Relaxed structures from a DFT study of the 180° domain wall on (21-30) in wurtzite Al0.583Sc0.417N

They can include metastable forms and reference structures, such as a clean host or a free molecule. Learned potentials proposed many of the starting structures, and made any amorphous part.

The alloy with the wall at one place (Al63N108Sc45), relaxed in r2SCAN+rVV10:
216
Lattice="9.9796 0 -0.004 0 8.743 -0.0032 -0.0118 3.1098 29.3006" pbc="T T T"
N 7.505 0.347 0.213
Al 9.503 0.297 0.275
Sc 4.828 0.147 0.397
N 2.745 0.182 0.382
N 0.156 2.026 0.647
Al 7.034 2.148 0.74
Sc 2.32 2.071 0.789
N 5.076 2.144 0.919
N 7.633 5.63 1.38
Al 9.55 5.815 1.394
N 2.702 5.883 1.56
Al 4.595 5.854 1.583
N 9.845 7.712 1.635
Sc 7.271 7.648 1.822
Sc 2.065 7.751 1.834
N 5.174 7.596 2.015
N 7.511 2.699 2.527
Sc 9.617 2.752 2.518
N 2.728 2.631 2.747
Al 4.623 2.699 2.672
Al 7.006 4.563 2.833
N 0.165 4.729 2.786
Sc 2.236 4.598 2.998
N 5.074 4.572 2.96
N 2.709 8.492 3.644
Al 4.629 8.369 3.663
Sc 9.627 8.406 3.686
N 7.565 8.41 3.774
N 5.159 1.466 4.037
Al 7.047 1.486 3.981
Al 2.164 1.472 4.103
N 0.277 1.56 4.114
N 7.494 5.325 4.534
Al 4.64 5.232 4.744
Sc 9.605 5.28 4.692
N 2.747 5.269 4.835
N 5.071 7.109 5.096
Al 7.012 7.106 5.053
N 0.216 7.184 5.204
Sc 2.292 7.216 5.189
N 7.727 2.1 5.629
Al 4.605 2.008 5.789
Al 9.613 2.084 5.79
N 2.708 1.892 5.867
N 0.106 3.863 6.142
N 4.992 3.92 6.15
Sc 7.122 4 6.142
Sc 2.251 3.871 6.218
N 7.673 7.5 6.807
Al 9.59 7.718 6.877
Al 4.656 7.768 6.865
N 2.794 7.928 7.041
N 5.245 0.805 7.107
Sc 7.299 0.797 7.188
N 0.058 0.858 7.28
Al 2.053 0.866 7.332
Al 4.604 4.591 7.941
Sc 9.691 4.617 8.011
N 2.69 4.473 8.127
N 7.616 4.662 8.1
N 5.089 6.443 8.191
N 0.245 6.603 8.221
Al 7.032 6.463 8.268
Sc 2.308 6.505 8.406
Sc 4.673 1.524 8.995
N 2.57 1.487 9.1
Al 9.604 1.512 9.092
N 7.673 1.57 9.112
N 5.251 3.474 9.292
Al 7.128 3.371 9.405
N 0.197 3.257 9.492
Al 2.094 3.316 9.49
N 7.463 7.265 9.971
Sc 9.633 7.178 10.06
Sc 4.755 7.177 10.227
N 2.601 7.185 10.344
Al 2.097 9.014 10.534
N 0.198 9.109 10.5
Al 7.114 9.108 10.474
N 5.231 9.142 10.643
N 2.68 4.083 11.141
N 7.595 3.83 11.187
Al 9.572 3.868 11.163
Sc 4.743 3.998 11.235
N 0.135 5.681 11.451
Al 2.095 5.833 11.57
Sc 7.243 5.854 11.561
N 5.169 5.929 11.819
N 7.707 9.699 12.157
Al 9.601 9.68 12.199
N 2.717 9.482 12.259
Al 4.592 9.555 12.379
N 0.21 2.684 12.46
Al 7.044 2.664 12.606
Sc 2.264 2.724 12.665
N 5.091 2.619 12.815
N 7.809 6.495 13.381
Sc 9.852 6.507 13.352
N 2.498 6.465 13.454
Al 4.503 6.495 13.509
Al 2.117 8.418 13.672
Sc 7.204 8.38 13.692
N 0.155 8.565 13.655
N 5.021 8.321 13.76
Sc 9.632 3.24 14.341
N 7.534 3.281 14.3
Al 4.668 3.401 14.524
N 2.708 3.422 14.598
N 0.143 5.137 14.823
Sc 7.229 5.235 14.848
Al 2.093 5.162 14.898
N 5.093 5.248 14.88
N 2.187 9.157 15.439
Al 0.235 9.075 15.496
Al 5.176 8.921 15.561
N 7.068 8.826 15.676
N 9.535 1.978 15.918
Al 2.833 2.12 15.968
N 4.817 2.08 15.989
Sc 7.428 2.057 16.001
N 2.15 5.718 16.698
Sc 0.021 5.84 16.713
Al 5.243 5.877 16.707
N 4.652 7.662 16.85
N 7.226 5.916 16.895
Sc 2.605 7.721 16.913
N 9.684 7.869 16.86
Al 7.724 7.777 17.045
Sc 0.188 2.743 17.692
N 2.318 2.737 17.688
Al 5.194 2.83 17.782
N 7.08 2.84 17.91
Al 2.782 4.593 18.067
N 4.688 4.647 18.065
Al 7.631 4.604 18.246
N 9.501 4.591 18.222
Sc 5.067 8.437 18.743
N 7.194 8.498 18.735
Sc 0.18 8.422 18.834
N 2.384 8.458 18.893
N 9.484 10.276 19.15
Al 2.788 10.35 19.151
Al 7.614 10.304 19.206
N 4.678 10.458 19.205
N 2.304 5.246 19.829
Al 5.184 5.164 19.875
N 7.085 5.092 19.986
Sc 0.186 5.226 20.022
N 4.732 6.974 20.192
Al 2.79 7.068 20.189
Sc 7.539 7.121 20.288
N 9.603 7.159 20.335
N 2.12 2.296 20.761
Al 5.237 10.95 20.946
Sc 0.044 10.901 20.981
N 7.186 10.836 21.055
Al 2.756 4.001 21.245
N 4.672 4.014 21.319
Al 7.611 3.973 21.428
N 9.462 4.022 21.537
N 2.171 7.652 21.892
Al 0.214 7.675 22.032
Sc 5.081 7.732 22.093
N 4.616 9.735 22.226
N 7.152 7.789 22.254
Sc 2.545 9.688 22.284
N 9.677 9.443 22.42
Al 7.749 9.572 22.456
N 2.057 4.445 22.965
Al 0.168 4.619 23.146
Al 5.193 4.627 23.08
N 7.093 4.631 23.173
N 9.644 6.436 23.356
Sc 2.581 6.376 23.483
Al 7.707 6.459 23.496
N 4.681 6.372 23.59
Sc 5.212 10.273 24.114
N 7.391 10.291 24.244
N 2.127 10.365 24.202
Sc 0.017 10.323 24.284
Al 2.649 3.41 24.439
N 4.543 3.441 24.366
Al 7.72 3.47 24.584
N 9.585 3.618 24.635
N 2.022 7.036 25.332
Sc 9.96 7.044 25.346
Al 5.287 7.065 25.251
N 7.283 7.064 25.339
N 4.752 8.846 25.54
Sc 2.624 8.956 25.614
Al 7.712 8.984 25.702
N 9.599 9.017 25.818
N 2.124 4.137 26.14
Sc 5.107 4.053 26.246
Al 0.199 4.05 26.369
N 7.204 3.981 26.357
Al 2.686 5.883 26.628
N 4.58 5.998 26.614
Al 7.692 5.792 26.834
N 9.569 5.732 26.928
N 2.034 9.623 27.44
Al 0.141 9.606 27.514
Sc 5.205 9.566 27.456
N 7.311 9.594 27.504
N 4.618 11.483 27.695
Al 7.724 11.488 27.715
Sc 2.515 11.557 27.725
N 9.707 11.489 27.773
N 2.229 6.378 28.394
Al 0.261 6.393 28.53
N 7.152 6.466 28.539
Sc 5.003 6.523 28.57
Al 7.747 8.235 28.856
N 9.759 8.265 28.888
Sc 2.501 8.368 28.936
N 4.653 8.448 29.071

The alloy with the wall at one place (Al63N108Sc45), relaxed in r2SCAN+rVV10:
216
Lattice="9.9796 0 0.002 0 8.743 -0.0099 0.0058 3.0877 29.2965" pbc="T T T"
N 2.724 0.455 0.188
Al 9.569 0.224 0.322
Al 4.622 0.363 0.315
N 7.655 0.099 0.516
N 0.077 1.975 0.726
Al 2.052 2.145 0.72
N 5.141 2.141 0.78
Sc 7.256 2.062 0.847
N 2.775 5.761 1.454
Al 4.694 5.852 1.501
Sc 9.573 5.964 1.548
N 5.032 7.759 1.647
N 0.272 7.869 1.648
Sc 2.318 7.79 1.706
N 7.447 5.954 1.772
Al 6.975 7.773 1.86
N 2.629 2.745 2.473
Al 4.567 2.811 2.489
Sc 9.707 2.818 2.579
N 7.63 2.885 2.719
Al 2.217 4.625 2.862
N 5.083 4.617 2.916
N 0.365 4.697 2.913
Al 7.01 4.629 3.052
Sc 9.675 8.482 3.545
N 7.463 8.586 3.541
Sc 4.718 8.455 3.627
N 2.578 8.447 3.705
Al 2.181 1.577 3.948
N 5.139 1.744 3.944
N 0.309 1.578 4.044
Al 7.028 1.654 4.024
Al 4.55 5.221 4.672
N 2.6 5.284 4.68
N 7.678 5.074 4.768
Sc 9.764 5.204 4.803
N 5.209 6.949 4.935
Sc 7.258 7.09 5.028
Al 2.077 7.155 5.031
N 0.074 7.221 5.166
N 2.718 2.288 5.6
Al 4.618 2.277 5.676
N 7.521 2.14 5.834
Sc 9.609 2.12 5.87
Al 2.169 4.004 6.122
N 5.148 4.067 6.088
Al 7.054 3.992 6.173
N 0.296 3.988 6.375
N 2.722 7.678 6.699
Sc 4.779 7.684 6.805
Al 9.516 7.733 6.933
N 5.105 0.989 6.99
N 7.528 7.79 7.023
Sc 2.233 0.899 7.103
Al 7.032 0.916 7.213
N 0.145 9.463 7.274
N 2.757 4.461 7.843
Al 4.633 4.596 7.854
N 7.657 4.636 7.918
Al 9.561 4.662 7.976
Sc 2.187 6.404 8.213
N 0.092 6.46 8.19
N 5.136 6.359 8.377
Al 7.069 6.45 8.366
Sc 4.722 1.559 8.937
N 7.463 1.511 9.027
N 2.582 1.657 9
Sc 9.623 1.546 9.098
N 5.285 3.483 9.179
Al 7.129 3.423 9.324
Al 2.063 3.454 9.293
N 0.139 3.575 9.433
Al 4.594 7.036 10.077
N 7.597 7.096 10.103
Sc 9.665 7.075 10.138
N 2.647 6.983 10.153
N 5.142 8.817 10.327
Al 7.05 8.917 10.402
Sc 2.218 8.982 10.459
N 0.116 9.031 10.652
N 2.61 4.091 10.973
Sc 4.681 4.086 11.029
N 7.61 4.015 11.129
Al 9.541 3.999 11.218
N 5.265 5.984 11.448
Al 2.078 5.795 11.53
Al 7.112 5.875 11.505
N 0.153 5.745 11.684
N 2.794 9.604 12.274
Sc 4.839 9.553 12.271
N 7.471 9.581 12.251
Al 9.437 9.596 12.324
Sc 2.143 2.746 12.479
N 5.175 2.805 12.531
Al 7.112 2.788 12.541
N 9.947 2.686 12.576
N 2.689 6.346 13.208
N 7.547 6.45 13.324
Al 9.525 6.456 13.322
Sc 4.801 6.431 13.401
Sc 2.136 8.267 13.632
Al 7.124 8.287 13.724
N 9.928 8.306 13.668
N 5.158 8.361 13.911
N 7.227 3.426 14.342
Al 0.162 3.297 14.38
N 2.15 3.271 14.439
Sc 5.124 3.323 14.52
N 9.692 5.133 14.707
Al 7.731 5.168 14.796
Sc 2.53 5.193 14.913
N 4.653 5.218 15.088
N 7.237 8.789 15.533
Al 0.138 8.941 15.485
N 2.063 8.842 15.58
N 9.713 2.046 15.738
Al 5.331 8.86 15.704
Sc 7.617 2.048 15.873
Sc 2.674 2.004 15.95
N 4.873 1.927 16.097
N 7.286 5.76 16.633
Sc 0.037 5.808 16.693
Al 5.31 5.781 16.738
N 2.091 5.723 16.875
Al 7.718 7.678 16.946
N 9.599 7.809 16.88
Sc 2.723 7.64 17.084
N 4.863 7.628 17.096
Sc 0.103 2.708 17.749
Al 5.305 2.673 17.811
N 7.246 2.726 17.849
N 2.175 2.798 17.774
N 4.698 4.529 18.103
Al 7.704 4.547 18.139
Al 2.753 4.533 18.162
N 9.561 4.596 18.299
N 7.288 8.406 18.674
Al 5.355 8.341 18.794
Sc 0.057 8.302 18.853
N 2.142 8.317 18.922
N 4.819 10.149 19.163
Al 7.72 10.202 19.217
Sc 2.705 10.247 19.257
N 9.625 10.269 19.372
Al 5.219 5.103 19.846
N 7.068 5.081 19.791
N 2.195 5.036 19.929
Al 0.268 5.113 19.973
N 9.608 6.857 20.263
Sc 2.776 6.994 20.33
Sc 7.511 7.022 20.264
N 4.981 7.061 20.257
Al 5.26 10.74 20.92
N 7.141 10.63 20.96
Al 0.233 10.902 21.05
N 2.108 10.939 21.103
N 4.667 3.835 21.191
Sc 7.678 3.881 21.345
Al 2.722 3.924 21.372
N 9.764 3.975 21.445
Sc 0.038 7.637 22.106
Al 5.318 7.744 22.08
N 2.097 7.565 22.164
N 7.264 7.735 22.288
N 4.721 9.532 22.279
Al 7.737 9.603 22.427
N 9.656 9.681 22.369
Sc 2.643 9.527 22.475
Sc 5.084 4.619 23.113
Al 0.288 4.579 23.2
N 2.263 4.57 23.205
N 7.159 4.642 23.198
N 4.582 6.596 23.371
Al 2.7 6.456 23.522
Al 7.743 6.387 23.598
N 9.653 6.313 23.65
N 7.277 10.357 24.123
Sc 5.137 10.256 24.235
Sc 0.174 10.238 24.28
N 2.33 10.234 24.411
Al 7.738 3.434 24.546
N 9.65 3.467 24.617
Al 2.72 3.339 24.671
N 4.592 3.442 24.743
N 7.152 6.911 25.295
Al 0.291 7.009 25.287
N 2.256 7.136 25.272
Sc 5.081 6.991 25.358
Sc 7.639 8.883 25.62
N 9.722 8.773 25.687
Al 2.771 8.957 25.76
N 4.69 8.967 25.812
N 7.119 4.041 26.221
N 2.116 3.77 26.399
Al 0.22 3.93 26.37
Al 5.24 3.974 26.413
Al 7.769 5.754 26.63
N 9.737 5.752 26.607
Sc 2.577 5.757 26.868
N 4.645 5.682 26.951
N 7.054 9.554 27.442
Sc 0.239 9.591 27.546
Al 5.172 9.571 27.52
N 2.401 9.545 27.596
Al 2.829 11.433 27.771
N 4.822 11.449 27.819
Sc 7.503 11.486 27.799
N 9.627 11.565 27.78
N 7.282 6.29 28.401
Sc 9.948 6.46 28.548
Al 5.294 6.342 28.561
N 2.125 6.564 28.712
Al 2.869 8.247 28.963
N 4.89 8.226 28.95
Sc 7.357 8.315 29.004
N 9.448 8.376 28.96

The alloy with the wall at one place (Al63N108Sc45), relaxed in r2SCAN+rVV10:
216
Lattice="9.9796 0 0 0 8.743 0 0.0118 3.0546 29.3" pbc="T T T"
N 2.726 0.455 0.189
Al 9.571 0.224 0.321
Al 4.623 0.364 0.317
N 7.657 0.099 0.516
N 0.079 1.975 0.726
Al 2.054 2.145 0.721
N 5.144 2.141 0.782
Sc 7.258 2.062 0.848
N 2.777 5.761 1.455
Al 4.695 5.851 1.502
Sc 9.575 5.963 1.547
N 5.033 7.759 1.648
N 0.274 7.869 1.648
Sc 2.32 7.79 1.707
N 7.448 5.953 1.773
Al 6.976 7.772 1.861
N 2.631 2.744 2.475
Al 4.568 2.809 2.492
Sc 9.709 2.816 2.578
N 7.631 2.883 2.721
Al 2.219 4.623 2.863
N 5.084 4.615 2.918
N 0.367 4.695 2.912
Al 7.011 4.628 3.053
Sc 9.676 8.48 3.544
N 7.464 8.584 3.543
Sc 4.719 8.453 3.631
N 2.579 8.445 3.706
Al 2.183 1.576 3.95
N 5.14 1.742 3.948
N 0.311 1.575 4.043
Al 7.028 1.651 4.026
Al 4.551 5.218 4.675
N 2.601 5.281 4.681
N 7.678 5.071 4.77
Sc 9.765 5.2 4.8
N 5.21 6.946 4.939
Sc 7.259 7.087 5.03
Al 2.078 7.151 5.032
N 0.075 7.216 5.164
N 2.719 2.286 5.602
Al 4.619 2.273 5.682
N 7.521 2.136 5.837
Sc 9.611 2.117 5.866
Al 2.17 4.002 6.123
N 5.148 4.065 6.094
Al 7.055 3.989 6.176
N 0.296 3.984 6.375
N 2.725 7.671 6.7
Sc 4.782 7.678 6.811
Al 9.517 7.727 6.929
N 5.104 0.985 6.997
N 7.528 7.784 7.027
Sc 2.239 0.894 7.104
Al 7.031 0.912 7.216
N 0.149 9.456 7.276
N 2.756 4.46 7.846
Al 4.632 4.593 7.861
N 7.658 4.63 7.922
Al 9.564 4.656 7.975
Sc 2.188 6.403 8.217
N 0.09 6.455 8.191
N 5.137 6.355 8.389
Al 7.065 6.443 8.369
Sc 4.722 1.553 8.949
N 7.468 1.505 9.029
N 2.585 1.65 8.999
Sc 9.632 1.54 9.085
N 5.284 3.479 9.186
Al 2.074 3.447 9.296
Al 7.126 3.415 9.322
N 0.145 3.561 9.428
Al 4.601 7.036 10.094
N 7.575 7.089 10.112
Sc 9.639 7.081 10.128
N 2.667 6.984 10.152
N 5.151 8.817 10.347
Al 7.055 8.916 10.41
Sc 2.227 8.978 10.471
N 0.128 9.031 10.642
N 2.637 4.094 10.973
Sc 4.707 4.081 11.047
N 7.594 4.006 11.131
Al 9.526 3.993 11.199
Al 2.063 5.789 11.473
Al 7.114 5.874 11.523
N 5.222 5.993 11.496
N 0.123 5.725 11.607
N 2.813 9.636 12.25
Sc 4.897 9.531 12.307
N 7.498 9.572 12.258
Al 9.492 9.632 12.286
Sc 2.172 2.761 12.487
N 5.194 2.787 12.548
N 9.971 2.702 12.57
Al 7.13 2.776 12.552
Al 0.215 6.411 13.349
N 2.186 6.365 13.261
N 7.317 6.435 13.367
Sc 5.15 6.468 13.499
Al 7.758 8.229 13.739
N 9.718 8.299 13.7
Sc 2.542 8.328 13.759
N 4.638 8.357 14.005
N 7.249 3.435 14.343
Al 0.178 3.289 14.389
N 2.168 3.268 14.459
Sc 5.147 3.335 14.523
N 9.729 5.136 14.695
Al 7.798 5.193 14.744
Sc 2.56 5.197 14.925
N 4.648 5.231 15.079
N 7.176 8.753 15.454
Al 0.158 8.959 15.491
N 2.024 8.894 15.643
N 9.679 2.05 15.73
Al 5.298 8.849 15.665
Sc 7.587 2.035 15.865
Sc 2.712 2.029 15.982
N 4.913 1.939 16.102
N 7.297 5.758 16.618
Sc 0.036 5.82 16.693
Al 5.32 5.784 16.74
N 2.095 5.733 16.875
Al 7.689 7.68 16.921
N 9.571 7.82 16.862
N 4.871 7.629 17.102
Sc 2.729 7.65 17.097
Sc 0.093 2.712 17.74
Al 5.321 2.68 17.82
N 7.258 2.731 17.848
N 2.169 2.814 17.786
N 4.702 4.534 18.101
Al 7.711 4.556 18.129
Al 2.753 4.545 18.168
N 9.568 4.603 18.293
N 7.288 8.417 18.659
Sc 0.048 8.306 18.841
Al 5.358 8.35 18.792
N 2.137 8.319 18.927
N 4.816 10.156 19.163
Al 7.726 10.208 19.216
Sc 2.699 10.252 19.26
N 9.63 10.273 19.368
Al 5.223 5.111 19.844
N 7.072 5.088 19.784
N 2.198 5.046 19.932
Al 0.27 5.121 19.971
N 9.606 6.864 20.254
Sc 2.78 7.002 20.335
Sc 7.51 7.031 20.256
N 4.987 7.069 20.256
Al 5.261 10.746 20.92
N 7.143 10.635 20.957
Al 0.235 10.908 21.049
N 2.11 2.204 21.106
N 4.671 3.842 21.189
Sc 7.679 3.888 21.341
Al 2.725 3.931 21.373
N 9.765 3.981 21.44
Sc 0.037 7.642 22.102
Al 5.323 7.749 22.08
N 2.096 7.572 22.167
N 7.268 7.739 22.285
N 4.723 9.537 22.279
Al 7.739 9.609 22.425
N 9.658 9.687 22.365
Sc 2.645 9.532 22.477
Sc 5.086 4.624 23.113
Al 0.29 4.584 23.199
N 2.266 4.575 23.205
N 7.161 4.646 23.196
N 4.584 6.601 23.37
Al 2.702 6.461 23.522
N 9.655 6.319 23.646
Al 7.746 6.392 23.596
N 7.279 10.361 24.122
Sc 5.139 10.26 24.236
Sc 0.176 10.242 24.28
N 2.332 10.238 24.412
Al 7.74 3.438 24.545
N 9.652 3.471 24.613
Al 2.722 3.344 24.672
N 4.594 3.446 24.743
N 7.154 6.914 25.294
Al 0.293 7.012 25.286
N 2.259 7.14 25.273
Sc 5.082 6.994 25.358
Sc 7.642 8.886 25.62
N 9.724 8.777 25.685
Al 2.772 8.96 25.76
N 4.692 8.97 25.812
N 7.121 4.043 26.22
N 2.118 3.773 26.399
Al 0.222 3.933 26.37
Al 5.242 3.977 26.414
Al 7.771 5.757 26.629
N 9.74 5.755 26.604
Sc 2.578 5.76 26.869
N 4.647 5.685 26.951
N 7.056 9.556 27.442
Sc 0.241 9.593 27.547
Al 5.174 9.573 27.52
N 2.404 9.547 27.597
Al 2.831 11.436 27.772
N 4.825 11.452 27.819
Sc 7.504 11.488 27.799
N 9.628 11.567 27.777
N 7.284 6.292 28.401
Sc 9.95 6.461 28.546
Al 5.296 6.343 28.562
N 2.127 6.565 28.712
Al 2.871 8.249 28.964
N 4.892 8.228 28.951
Sc 7.359 8.316 29.005
N 9.45 8.377 28.958

The alloy with the wall at one place (Al63N108Sc45), relaxed in r2SCAN+rVV10:
216
Lattice="9.9796 0 0 0 8.743 0 0.0118 3.0546 29.3" pbc="T T T"
N 2.723 0.457 0.191
Al 9.569 0.226 0.324
Al 4.62 0.365 0.319
N 7.655 0.101 0.519
N 0.077 1.977 0.728
Al 2.051 2.147 0.723
N 5.141 2.143 0.783
Sc 7.255 2.064 0.85
N 2.773 5.763 1.458
Al 4.691 5.853 1.505
Sc 9.572 5.965 1.55
N 5.03 7.761 1.65
Sc 2.317 7.792 1.711
N 0.271 7.871 1.651
N 7.445 5.955 1.775
Al 6.973 7.774 1.864
N 2.627 2.745 2.477
Al 4.564 2.811 2.493
Sc 9.706 2.818 2.581
N 7.628 2.885 2.721
Al 2.215 4.625 2.867
N 5.08 4.617 2.921
N 0.363 4.697 2.915
Al 7.007 4.63 3.055
Sc 9.673 8.482 3.548
N 7.46 8.586 3.544
Sc 4.715 8.456 3.633
N 2.575 8.447 3.711
N 5.136 1.745 3.948
N 0.306 1.578 4.047
Al 2.178 1.578 3.953
Al 7.024 1.654 4.027
Al 4.546 5.22 4.679
N 2.596 5.283 4.688
N 7.674 5.073 4.771
Sc 9.762 5.203 4.804
N 5.205 6.948 4.939
Sc 7.254 7.088 5.032
Al 2.073 7.153 5.037
N 0.071 7.22 5.17
N 2.714 2.289 5.605
Al 4.613 2.276 5.681
N 7.518 2.139 5.836
Sc 9.606 2.12 5.871
Al 2.166 4.004 6.135
N 5.141 4.066 6.098
Al 7.049 3.991 6.176
N 0.292 3.988 6.378
N 2.716 7.673 6.707
Sc 4.773 7.68 6.81
Al 9.511 7.73 6.936
N 5.102 0.986 6.99
N 7.524 7.787 7.026
Sc 2.23 0.896 7.106
Al 7.026 0.913 7.212
N 0.138 9.461 7.286
N 2.749 4.458 7.864
Al 4.625 4.595 7.866
N 7.651 4.633 7.919
Al 9.558 4.658 7.978
Sc 2.181 6.402 8.225
N 0.086 6.457 8.197
N 5.13 6.359 8.384
Al 7.063 6.447 8.369
Sc 4.726 1.556 8.939
N 7.445 1.508 9.029
N 2.592 1.651 8.996
Sc 9.608 1.542 9.095
N 5.269 3.487 9.198
Al 2.064 3.439 9.319
Al 7.115 3.427 9.325
N 0.143 3.565 9.428
Al 4.586 7.026 10.087
N 7.586 7.093 10.105
Sc 9.657 7.076 10.142
N 2.639 6.971 10.172
N 5.124 8.811 10.338
Al 7.034 8.909 10.405
Sc 2.218 8.99 10.46
N 0.119 9.033 10.646
N 2.579 4.046 11.033
N 7.623 4.022 11.106
Sc 4.664 4.065 11.059
Al 9.545 4.003 11.195
Al 2.062 5.78 11.539
Al 7.106 5.867 11.504
N 5.253 5.971 11.461
N 0.14 5.745 11.684
N 7.481 9.559 12.237
N 2.764 9.63 12.279
Sc 4.821 9.57 12.274
Al 9.431 9.573 12.314
N 5.28 2.793 12.515
Al 7.153 2.772 12.506
Sc 2.087 2.749 12.597
N 9.89 2.686 12.593
N 2.672 6.335 13.232
N 7.556 6.444 13.323
Sc 4.741 6.445 13.394
Al 9.499 6.419 13.352
Sc 2.104 8.267 13.624
Al 7.126 8.283 13.707
N 9.91 8.295 13.666
N 5.154 8.371 13.899
Al 9.423 3.344 14.316
N 7.47 3.432 14.301
N 2.851 3.271 14.415
Sc 4.961 3.31 14.473
N 9.972 5.118 14.667
Sc 2.159 5.114 14.811
Al 7.159 5.256 14.807
N 5.241 5.269 15.019
N 7.242 8.756 15.528
Al 0.12 8.979 15.469
N 2.052 8.871 15.558
N 9.641 2.068 15.709
Al 5.342 8.828 15.699
Sc 7.504 2.023 15.921
Sc 2.76 1.989 15.965
N 4.984 1.915 16.114
N 7.37 5.798 16.711
Sc 9.935 5.807 16.672
N 2.092 5.695 16.799
Al 5.364 5.81 16.792
N 9.632 7.834 16.879
Sc 2.684 7.62 17.044
Al 7.755 7.703 16.966
N 4.838 7.625 17.098
Sc 0.109 2.704 17.71
Al 5.32 2.686 17.835
N 2.185 2.8 17.757
N 7.252 2.746 17.886
Al 2.746 4.542 18.125
N 4.701 4.543 18.091
Al 7.737 4.552 18.176
N 9.591 4.584 18.302
N 7.282 8.431 18.672
Al 5.345 8.356 18.791
Sc 0.076 8.309 18.855
N 2.156 8.312 18.902
N 4.81 10.16 19.169
Al 7.739 10.213 19.231
Sc 2.697 10.251 19.25
N 9.644 10.277 19.363
Al 5.22 5.112 19.848
N 7.071 5.092 19.809
N 2.209 5.043 19.91
Al 0.283 5.117 19.97
N 9.61 6.86 20.255
Sc 2.785 7 20.321
Sc 7.513 7.037 20.262
N 4.987 7.071 20.254
Al 5.262 10.747 20.924
N 7.146 10.637 20.967
Al 0.241 10.91 21.046
N 2.115 2.202 21.1
N 4.671 3.843 21.189
Al 2.727 3.932 21.362
Sc 7.685 3.888 21.356
N 9.774 3.982 21.442
Sc 0.043 7.64 22.103
Al 5.322 7.751 22.081
N 2.101 7.571 22.157
N 7.268 7.74 22.288
N 4.725 9.538 22.282
Al 7.743 9.608 22.43
N 9.662 9.686 22.363
Sc 2.647 9.533 22.474
Sc 5.085 4.624 23.113
Al 0.295 4.584 23.201
N 2.269 4.576 23.201
N 7.161 4.646 23.204
N 4.586 6.602 23.37
Al 2.704 6.463 23.518
N 9.657 6.319 23.647
Al 7.747 6.392 23.599
N 7.283 10.361 24.126
Sc 5.141 10.26 24.238
Sc 0.177 10.242 24.279
N 2.332 10.238 24.411
Al 7.742 3.438 24.55
N 9.654 3.472 24.615
Al 2.723 3.344 24.671
N 4.595 3.446 24.744
N 7.155 6.915 25.296
Al 0.294 7.013 25.288
N 2.259 7.14 25.271
Sc 5.082 6.995 25.358
Sc 7.643 8.887 25.625
N 9.725 8.778 25.686
Al 2.772 8.961 25.76
N 4.691 8.971 25.814
N 7.121 4.044 26.224
N 2.118 3.774 26.399
Al 0.223 3.934 26.372
Al 5.241 3.978 26.416
Al 7.77 5.758 26.632
N 9.74 5.756 26.606
Sc 2.577 5.761 26.869
N 4.646 5.687 26.952
N 7.054 9.557 27.445
Sc 0.24 9.594 27.549
Al 5.172 9.574 27.523
N 2.402 9.548 27.598
Al 2.83 11.437 27.773
N 4.823 11.453 27.821
Sc 7.504 11.488 27.802
N 9.628 11.568 27.78
N 7.282 6.294 28.403
Sc 9.949 6.463 28.548
Al 5.294 6.345 28.563
N 2.125 6.566 28.713
N 4.889 8.229 28.953
Al 2.869 8.25 28.966
Sc 7.358 8.318 29.008
N 9.448 8.379 28.96
